Relaxed structures: Fm-3m Al(110) on C2/c V2Se9(110)

12 cells of Al(110) on 2 of V2Se9(110), with [1-10] along [1-12]; the film is strained by +0.2% and −0.9% in the plane and +0.5% along its normal. The learned potential PET-MAD placed the film on the substrate, for up to three pairs of terminations. DFT then relaxed up to 6 Å on each side of the interface, with the rest of the substrate held and the rest of the film rigid, and the same atoms of each slab alone.

The interface (Al108Se108V24), relaxed in r2SCAN+rVV10:
240
Lattice="7.5949 8.178 0 -8.7046 8.178 0 0 0 50.4" pbc="T T F"
Se -3.139 5.797 6.786
Se 5.01 5.797 6.786
Se -5.596 11.335 7.628
Se 2.554 11.335 7.628
Se -1.121 5.812 7.892
Se -1.676 13.99 7.892
V -2.721 4.095 8.45
V -3.276 12.273 8.45
Se -3.16 9.854 8.782
Se 4.99 9.854 8.782
Se 1.713 4.207 9.202
Se 1.159 12.385 9.202
Se -7.526 8.987 9.338
Se 0.623 8.987 9.338
Se -5.512 7.87 9.366
Se 2.638 7.87 9.366
Se -0.784 3.017 9.594
Se -1.339 11.195 9.594
V -5.54 10.364 9.971
V 2.61 10.364 9.971
Se -3.737 4.621 10.405
Se -4.292 12.799 10.405
Se 0.354 6.111 11.463
Se -2.001 7.09 11.473
Se 6.149 7.09 11.473
Se -0.201 14.289 11.463
V -6.565 8.382 11.581
V 1.585 8.382 11.581
Se -4.455 9.686 12.121
Se 3.694 9.686 12.121
Se 2.251 2.63 12.274
Se 1.696 10.808 12.274
Se -0.31 0.729 12.425
Se -5.359 6.322 12.431
Se 2.791 6.322 12.431
Se -0.865 8.907 12.425
Se -1.84 4.296 13.596
Se -2.394 12.474 13.596
V -0.838 6.608 13.699
V -1.393 14.786 13.699
Se -6.539 7.539 14.064
Se 1.61 7.539 14.064
Se 0.135 4.526 14.747
Se -0.419 12.704 14.747
Se -2.91 7.455 14.843
Se 5.24 7.455 14.843
Se -4.385 4.442 15.526
Se 3.765 4.442 15.526
V -1.936 5.373 15.891
V -2.491 13.551 15.891
Se -0.934 7.684 15.994
Se -1.489 15.862 15.994
Se -1.91 3.074 17.164
Se -5.565 5.659 17.158
Se 2.585 5.659 17.158
Se -2.465 11.252 17.164
Se 1.72 2.322 17.386
Se -5.009 9.326 17.365
Se 3.14 9.326 17.365
Se 1.165 10.5 17.386
V -4.913 11.777 18.016
V 3.237 11.777 18.016
Se -0.729 4.897 18.071
Se -3.147 5.891 18.126
Se 5.003 5.891 18.126
Se -1.284 13.075 18.071
Se -7.222 7.548 19.51
Se 0.928 7.548 19.51
Se -1.49 8.542 19.566
Se 6.659 8.542 19.566
V -6.011 9.84 19.621
V 2.139 9.84 19.621
Se 2.79 4.113 20.271
Se -3.939 11.117 20.251
Se 4.21 11.117 20.251
Se 2.235 12.291 20.271
Se 0.245 2.187 20.472
Se -4.804 7.78 20.478
Se 3.346 7.78 20.478
Se -0.31 10.365 20.472
Se -1.285 5.755 21.642
Se -1.84 13.933 21.642
V -8.433 8.066 21.746
V -0.283 8.066 21.746
Se -5.985 8.997 22.111
Se 2.165 8.997 22.111
Se 0.69 5.984 22.794
Se 0.136 14.162 22.794
Se -2.355 8.914 22.89
Se 5.795 8.914 22.89
Se -3.83 5.9 23.573
Se 4.32 5.9 23.573
V -1.381 6.832 23.938
V -1.936 15.01 23.938
Se 0.175 0.965 24.041
Se -0.38 9.143 24.041
Se 1.756 11.892 25.147
Se -1.393 4.495 25.163
Se -5.034 7.101 25.184
Se 3.125 7.094 25.177
Se 3.748 10.747 25.313
Se -1.903 12.76 25.254
Se 2.288 3.758 25.597
Se -4.428 10.799 25.646
V -3.832 5.013 25.983
V 4.362 5.094 26.127
Se -0.218 6.294 26.125
Se -0.758 14.618 26.134
Se -2.587 7.27 26.189
Se 5.558 7.391 26.167
Se 1.5 8.831 27.159
V 2.445 11.249 27.437
Se -0.642 2.137 27.65
Se -1.32 10.08 27.82
Se -6.472 9.016 27.888
V -5.48 11.373 27.897
Se -4.933 5.496 28.174
Se 0.138 11.94 28.169
Se -3.044 4.123 28.285
Se 3.386 5.695 28.338
Se -3.383 12.61 28.414
Se 0.672 3.846 28.54
Se -4.259 9.237 28.65
Se 3.186 9.265 28.709
V 0.773 9.87 29.19
V 0.836 1.722 29.74
Se -1.46 1.482 30.622
Se 0.538 7.741 30.584
Se -5.883 11.209 30.617
Se -7.102 7.42 30.678
Se 1.366 11.305 31.107
Se -2.133 10.369 31.26
Al -4.282 10.157 32.298
Al 0.099 2.406 32.435
Al 2.051 4.501 32.499
Al -0.927 7.19 32.495
Al 1.102 9.222 32.484
Al -2.774 5.253 32.614
Al -5.743 8.002 32.591
Al -0.157 14.205 32.59
Al 3.847 6.548 32.66
Al 5.695 8.5 32.671
Al 3.13 11.421 32.708
Al -1.939 12.288 32.661
Al -1.405 9.658 33.749
Al -0.341 4.806 33.812
Al -3.318 7.673 33.846
Al -5.239 5.632 33.93
Al -2.228 2.826 34.036
Al 1.465 6.872 34.004
Al 3.349 8.982 33.968
Al 0.481 11.752 33.97
Al -4.332 12.379 34.018
Al -8.184 8.341 34.075
Al -6.304 10.343 34.066
Al -2.466 14.472 34.068
Al -3.782 9.967 35.302
Al 1.955 4.556 35.428
Al -2.792 5.269 35.365
Al 3.86 6.604 35.438
Al -0.92 7.29 35.388
Al -5.72 7.96 35.435
Al 0.942 9.334 35.378
Al 2.861 11.38 35.417
Al -1.91 12.019 35.399
Al -0.041 14.105 35.438
Al 0.07 2.53 35.488
Al 5.745 8.657 35.486
Al -0.439 4.913 36.823
Al -5.217 5.585 36.803
Al 1.466 6.953 36.842
Al -3.31 7.633 36.818
Al 3.343 9.005 36.83
Al -1.416 9.661 36.801
Al 0.47 11.704 36.834
Al -4.313 12.371 36.815
Al -2.331 2.874 36.856
Al -8.128 8.31 36.853
Al -6.204 10.35 36.86
Al -2.428 14.437 36.87
Al 0.079 2.516 38.233
Al 1.978 4.561 38.233
Al -2.822 5.242 38.233
Al 3.877 6.605 38.233
Al -0.924 7.287 38.233
Al -5.724 7.968 38.233
Al 5.776 8.65 38.233
Al 0.975 9.331 38.233
Al -3.825 10.013 38.233
Al 2.874 11.376 38.233
Al -1.926 12.057 38.233
Al -0.028 14.102 38.233
Al -2.321 2.856 39.675
Al -0.422 4.9 39.675
Al -5.222 5.582 39.675
Al 1.477 6.945 39.675
Al -3.324 7.626 39.675
Al -8.124 8.308 39.675
Al 3.375 8.989 39.675
Al -1.425 9.671 39.675
Al -6.225 10.352 39.675
Al 0.474 11.715 39.675
Al -4.327 12.397 39.675
Al -2.428 14.441 39.675
Al 0.08 2.514 41.049
Al 1.978 4.558 41.049
Al -2.822 5.24 41.049
Al 3.877 6.603 41.049
Al -0.923 7.284 41.049
Al -5.723 7.966 41.049
Al 5.776 8.647 41.049
Al 0.976 9.329 41.049
Al -3.825 10.01 41.049
Al 2.874 11.373 41.049
Al -1.926 12.055 41.049
Al -0.027 14.099 41.049
Al -2.326 2.849 42.524
Al -0.427 4.893 42.524
Al -5.227 5.575 42.524
Al 1.472 6.938 42.524
Al -3.328 7.62 42.524
Al -8.129 8.301 42.524
Al 3.371 8.982 42.524
Al -1.43 9.664 42.524
Al -6.23 10.345 42.524
Al 0.469 11.708 42.524
Al -4.331 12.39 42.524
Al -2.432 14.434 42.524
Al 0.073 2.509 43.85
Al 1.972 4.553 43.85
Al -2.828 5.235 43.85
Al 3.871 6.598 43.85
Al -0.929 7.279 43.85
Al -5.73 7.961 43.85
Al 5.77 8.642 43.85
Al 0.969 9.324 43.85
Al -3.831 10.005 43.85
Al 2.868 11.368 43.85
Al -1.932 12.05 43.85
Al -0.033 14.094 43.85

The strained slab of Fm-3m Al(110) alone (Al108), relaxed in r2SCAN+rVV10:
108
Lattice="7.5949 8.178 0 -8.7046 8.178 0 0 0 25.6" pbc="T T F"
Al 0.221 2.398 7.147
Al 2.12 4.443 7.147
Al -2.681 5.124 7.147
Al 4.019 6.487 7.147
Al -0.782 7.169 7.148
Al -5.582 7.851 7.147
Al 5.917 8.532 7.147
Al 1.117 9.213 7.147
Al -3.684 9.895 7.147
Al 3.016 11.258 7.147
Al -1.785 11.939 7.147
Al 0.114 13.984 7.147
Al -2.179 2.74 8.505
Al -0.28 4.784 8.505
Al -5.081 5.466 8.505
Al 1.618 6.829 8.505
Al -3.182 7.51 8.505
Al -7.982 8.192 8.505
Al 3.517 8.873 8.505
Al -1.283 9.555 8.505
Al -6.083 10.236 8.505
Al 0.616 11.599 8.505
Al -4.185 12.281 8.505
Al -2.286 14.325 8.505
Al 0.221 2.399 9.954
Al 2.12 4.443 9.954
Al -2.681 5.125 9.954
Al 4.019 6.488 9.954
Al -0.782 7.17 9.954
Al -5.582 7.851 9.954
Al 5.917 8.533 9.954
Al 1.117 9.214 9.954
Al -3.683 9.896 9.954
Al 3.015 11.259 9.954
Al -1.785 11.94 9.954
Al 0.114 13.985 9.954
Al -2.179 2.741 11.382
Al -0.28 4.786 11.382
Al -5.08 5.467 11.382
Al 1.619 6.83 11.382
Al -3.181 7.512 11.382
Al -7.982 8.193 11.382
Al 3.518 8.875 11.382
Al -1.283 9.556 11.382
Al -6.083 10.238 11.382
Al 0.616 11.601 11.382
Al -4.184 12.282 11.382
Al -2.285 14.327 11.382
Al 0.222 2.401 12.791
Al 2.121 4.445 12.791
Al -2.68 5.127 12.791
Al 4.02 6.49 12.791
Al -0.781 7.171 12.791
Al -5.581 7.853 12.791
Al 5.918 8.534 12.791
Al 1.118 9.216 12.791
Al -3.682 9.897 12.791
Al 3.017 11.26 12.791
Al -1.784 11.942 12.791
Al 0.115 13.986 12.791
Al -2.178 2.741 14.233
Al -0.279 4.785 14.233
Al -5.08 5.467 14.233
Al 1.619 6.83 14.233
Al -3.181 7.511 14.233
Al -7.981 8.193 14.233
Al 3.518 8.874 14.233
Al -1.282 9.556 14.233
Al -6.083 10.237 14.233
Al 0.616 11.6 14.233
Al -4.184 12.282 14.233
Al -2.285 14.326 14.233
Al 0.222 2.399 15.608
Al 2.121 4.443 15.608
Al -2.679 5.125 15.608
Al 4.02 6.488 15.608
Al -0.78 7.169 15.608
Al -5.581 7.851 15.608
Al 5.919 8.532 15.608
Al 1.118 9.214 15.608
Al -3.682 9.895 15.608
Al 3.017 11.258 15.608
Al -1.783 11.94 15.608
Al 0.115 13.984 15.608
Al -2.183 2.734 17.082
Al -0.284 4.778 17.082
Al -5.084 5.46 17.082
Al 1.615 6.823 17.082
Al -3.186 7.504 17.082
Al -7.986 8.186 17.082
Al 3.513 8.867 17.082
Al -1.287 9.549 17.082
Al -6.087 10.23 17.082
Al 0.612 11.593 17.082
Al -4.189 12.275 17.082
Al -2.29 14.319 17.082
Al 0.216 2.394 18.409
Al 2.115 4.438 18.409
Al -2.685 5.12 18.409
Al 4.014 6.483 18.409
Al -0.787 7.164 18.409
Al -5.587 7.846 18.409
Al 5.912 8.527 18.409
Al 1.112 9.209 18.409
Al -3.688 9.89 18.409
Al 3.011 11.253 18.409
Al -1.79 11.935 18.409
Al 0.109 13.979 18.409
